Relaxed surfaces of CsCuY2Ta4O14 (P21/c)

Miller indices refer to the conventional cell with roughly a = 22.2 Å, b = 5.3 Å, c = 5.4 Å, beta = 95.9°. A slab's termination, or an adsorbate's site, needn't be the most stable one. Unless it was free, the lattice is the bulk crystal's, which may come from another functional.

A (100) slab (4 Cs, 4 Cu, 56 O, 16 Ta and 8 Y atoms), relaxed in r2SCAN with the first 46 atoms held:
88
Lattice="5.3171 0 0 0 5.4377 0 0 0 62.0757" pbc="T T F"
Cu 2.659 0.102 19.614
Cu 0 2.821 19.614
O 2.952 0.222 21.391
O 5.024 2.94 21.391
Ta 2.643 0.317 23.137
Ta 0.015 3.036 23.137
O 1.677 2.059 23.244
O 0.982 4.778 23.244
O 4.207 1.515 23.841
O 3.768 4.234 23.841
Y 5.308 0.019 25.337
O 2.173 0.517 25.334
Y 2.668 2.738 25.337
O 0.486 3.236 25.334
O 4.215 1.504 26.858
O 3.76 4.223 26.858
O 1.691 2.069 27.449
O 0.967 4.788 27.449
Ta 2.645 0.313 27.555
Ta 0.013 3.032 27.555
O 2.92 0.226 29.301
O 5.056 2.944 29.301
Cs 0 0.204 31.038
Cs 2.659 2.923 31.038
O 2.397 0.182 32.775
O 0.261 2.901 32.775
Ta 2.672 0.094 34.521
Ta 5.304 2.813 34.521
O 4.35 1.058 34.627
O 3.626 3.776 34.627
O 1.557 1.622 35.218
O 1.102 4.341 35.218
Y 0.009 0.389 36.738
O 4.831 2.609 36.742
Y 2.649 3.108 36.738
O 3.144 5.328 36.742
O 1.549 1.611 38.234
O 1.11 4.33 38.234
O 4.335 1.067 38.831
O 3.64 3.786 38.831
Ta 2.674 0.09 38.939
Ta 5.302 2.809 38.939
O 2.365 0.186 40.684
O 0.293 2.905 40.684
Cu 2.659 0.306 42.462
Cu 0 3.025 42.462
Cs 2.888 2.703 8.723
O 0.303 2.688 9.942
O 2.35 5.419 9.924
Ta 5.308 2.609 11.686
O 3.601 3.556 11.744
Ta 2.657 5.326 11.668
O 4.324 0.863 11.789
O 1.548 1.419 12.383
O 1.087 4.14 12.39
Y 0.001 0.182 13.907
O 4.822 2.415 13.912
Y 2.637 2.897 13.907
O 3.14 5.114 13.91
O 1.545 1.409 15.402
O 1.095 4.13 15.407
O 4.336 0.853 16.011
O 3.621 3.57 16.02
Ta 5.293 2.606 16.111
Ta 2.665 5.322 16.11
O 0.299 2.704 17.865
O 2.347 5.427 17.865
O 2.957 0.422 44.211
O 5.006 3.137 44.211
Ta 2.634 0.521 45.964
Ta 0.007 3.242 45.965
O 1.677 2.273 46.065
O 0.962 4.995 46.056
O 4.204 1.718 46.674
O 3.753 4.435 46.669
Y 5.295 0.229 48.169
O 2.163 0.711 48.164
Y 2.659 2.945 48.169
O 0.481 3.45 48.165
O 4.206 1.708 49.693
O 3.745 4.424 49.686
O 1.666 2.263 50.287
O 0.943 5.008 50.331
Ta 2.649 0.517 50.39
Ta 5.315 3.238 50.408
O 2.961 0.439 52.134
O 5.009 3.145 52.151
Cs 0.23 0.424 53.353
